Relaxed structures: R-3m Sr2NI(10-14) on Pnma BaSi2O5(100)

2 cells of Sr2NI(10-14) on 2 of BaSi2O5(100), with [1-210] along [010]; the film is strained by +1.9% and −4.3% in the plane and +0.7% along its normal. The learned potential PET-MAD placed the film on the substrate, for up to three pairs of terminations. DFT then relaxed up to 6 Å on each side of the interface, with the rest of the substrate held and the rest of the film rigid, and the same atoms of each slab alone.

The interface (12 Ba, 14 I, 14 N, 60 O, 24 Si and 28 Sr atoms), relaxed in r2SCAN+rVV10:
152
Lattice="0 7.658 0 -9.1613 0 0 0 0 53.76" pbc="T T F"
Ba -5.899 1.917 7.111
Ba -1.319 1.917 7.111
O -7.978 0.407 7.456
O -3.397 0.407 7.456
O -7.977 3.424 7.459
O -3.396 3.424 7.459
O -8.957 5.745 8.431
O -4.376 5.745 8.431
Si -8.508 4.213 8.714
Si -3.928 4.213 8.714
Si -8.508 7.277 8.713
Si -3.927 7.277 8.713
O -5.281 0.405 9.241
O -0.7 0.405 9.241
O -5.284 3.428 9.24
O -0.703 3.428 9.24
O -7.573 4.273 10.065
O -2.992 4.273 10.065
O -7.569 7.214 10.061
O -2.988 7.214 10.061
Si -6.241 0.359 10.564
Si -1.66 0.359 10.564
Si -6.242 3.472 10.564
Si -1.661 3.472 10.564
O -6.683 1.915 10.844
O -2.103 1.915 10.844
O -5.664 4.107 11.885
O -1.083 4.107 11.885
O -5.664 7.38 11.885
O -1.083 7.38 11.885
Ba -8.165 5.743 12.455
Ba -3.584 5.743 12.455
Ba -5.577 1.914 13.63
Ba -0.996 1.914 13.63
O -8.078 0.278 14.201
O -3.498 0.278 14.201
O -8.078 3.551 14.201
O -3.498 3.551 14.201
O -7.013 5.743 15.222
O -2.433 5.743 15.222
Si -7.493 4.201 15.516
Si -2.912 4.201 15.516
Si -7.493 7.286 15.516
Si -2.912 7.286 15.516
O -6.171 0.453 16.012
O -1.591 0.453 16.012
O -6.171 3.376 16.012
O -1.591 3.376 16.012
O -8.462 4.282 16.832
O -3.881 4.282 16.832
O -8.462 7.205 16.832
O -3.881 7.205 16.832
Si -5.202 0.372 17.328
Si -0.622 0.372 17.328
Si -5.202 3.457 17.328
Si -0.622 3.457 17.328
O -4.723 1.914 17.622
O -0.142 1.914 17.622
O -5.788 4.107 18.644
O -1.207 4.107 18.644
O -5.788 7.38 18.644
O -1.207 7.38 18.644
Ba -7.867 5.743 19.214
Ba -3.287 5.743 19.214
Ba -5.875 1.914 20.39
Ba -1.294 1.914 20.39
O -7.982 0.302 20.945
O -3.41 0.295 20.945
O -3.494 3.537 20.91
O -7.962 3.563 20.929
O -8.998 5.756 21.985
O -4.458 5.764 22.003
Si -4.001 4.2 22.247
Si -8.533 4.202 22.254
Si -8.514 7.301 22.278
Si -3.944 7.306 22.28
O -0.677 3.371 22.765
O -5.207 0.483 22.886
O -0.633 0.464 22.859
O -5.274 3.401 22.878
O -2.946 4.284 23.479
O -7.489 7.202 23.545
O -2.909 7.195 23.539
O -7.569 4.267 23.564
Si -1.656 0.426 24.142
Si -1.667 3.44 24.072
Si -6.239 0.409 24.157
Si -6.292 3.442 24.163
O -2.217 1.935 24.279
O -6.784 1.916 24.387
O -1.194 4.191 25.376
O -5.837 4.163 25.504
O -5.771 7.375 25.509
O -1.184 7.423 25.499
Ba -3.648 5.689 25.555
Ba -8.344 5.776 25.686
I -3.376 2.241 27.809
Sr -6.31 0.305 28.009
Sr -6.328 3.964 28.092
N -7.995 5.993 28.332
Sr -0.548 0.344 28.416
N -7.95 2.16 28.612
Sr -0.584 4.021 28.673
I -3.312 6.095 28.682
Sr -8.149 6.042 31.022
Sr -8.118 2.154 31.121
I -5.272 0.298 31.297
I -5.268 4.096 31.305
N -0.709 4.101 31.33
N -0.711 0.269 31.405
Sr -2.428 2.176 31.594
Sr -2.409 6.021 31.726
Sr -0.778 0.273 34.041
Sr -0.778 4.101 34.041
I -7.101 2.192 34.339
N -2.518 2.187 34.339
I -7.101 6.021 34.339
N -2.518 6.016 34.339
Sr -4.26 0.269 34.627
Sr -4.26 4.098 34.627
Sr -2.594 2.187 37.036
Sr -2.594 6.016 37.036
I -8.917 0.277 37.334
N -4.334 0.272 37.334
I -8.917 4.106 37.334
N -4.334 4.101 37.334
Sr -6.075 2.184 37.622
Sr -6.075 6.013 37.622
Sr -4.41 0.273 40.031
Sr -4.41 4.101 40.031
N -6.15 2.187 40.33
I -1.571 2.192 40.33
N -6.15 6.016 40.33
I -1.571 6.021 40.33
Sr -7.891 0.269 40.618
Sr -7.891 4.098 40.618
Sr -6.264 2.185 43.072
Sr -6.264 6.014 43.072
N -7.978 0.273 43.293
I -3.487 0.273 43.337
N -7.978 4.102 43.293
I -3.487 4.102 43.337
Sr -0.592 2.187 43.503
Sr -0.592 6.016 43.503
Sr -8.172 0.273 45.97
N -0.79 2.188 45.993
Sr -8.172 4.102 45.97
N -0.79 6.017 45.993
Sr -2.351 0.277 46.449
Sr -2.351 4.106 46.449
I -5.372 2.188 46.632
I -5.372 6.017 46.632

The strained slab of R-3m Sr2NI(10-14) alone (14 I, 14 N and 28 Sr atoms), relaxed in r2SCAN+rVV10:
56
Lattice="0 7.658 0 -9.1613 0 0 0 0 32" pbc="T T F"
I -3.368 2.235 6.656
I -3.368 6.063 6.656
Sr -6.389 0.32 6.882
Sr -6.388 4.149 6.883
Sr -0.565 0.319 7.374
N -7.952 2.234 7.353
Sr -0.564 4.148 7.372
N -7.952 6.063 7.353
Sr -8.147 2.234 9.832
Sr -8.147 6.062 9.832
I -5.256 0.321 9.975
N -0.764 0.319 10.031
I -5.256 4.149 9.975
N -0.764 4.149 10.031
Sr -2.473 2.234 10.263
Sr -2.473 6.063 10.263
Sr -0.846 0.319 12.707
Sr -0.846 4.148 12.707
I -7.169 2.239 13.005
N -2.586 2.233 13.005
I -7.169 6.068 13.005
N -2.586 6.062 13.005
Sr -4.327 0.316 13.293
Sr -4.327 4.145 13.293
Sr -2.662 2.234 15.702
Sr -2.662 6.063 15.702
I -8.985 0.324 16.001
N -4.402 0.319 16.001
N -4.402 4.148 16.001
I -8.985 4.153 16.001
Sr -6.143 2.231 16.288
Sr -6.143 6.06 16.288
Sr -4.478 0.319 18.698
Sr -4.478 4.148 18.698
N -6.218 2.233 18.996
I -1.639 2.239 18.996
N -6.218 6.062 18.996
I -1.639 6.068 18.996
Sr -7.959 0.316 19.284
Sr -7.959 4.145 19.284
Sr -6.332 2.232 21.738
Sr -6.332 6.061 21.738
N -8.046 0.32 21.959
I -3.555 0.319 22.003
N -8.046 4.149 21.959
I -3.555 4.149 22.003
Sr -0.66 2.234 22.169
Sr -0.66 6.063 22.169
Sr -8.24 0.32 24.636
Sr -8.24 4.149 24.636
N -0.858 2.235 24.66
N -0.858 6.064 24.66
Sr -2.419 0.324 25.116
Sr -2.419 4.152 25.116
I -5.44 2.235 25.298
I -5.44 6.064 25.298
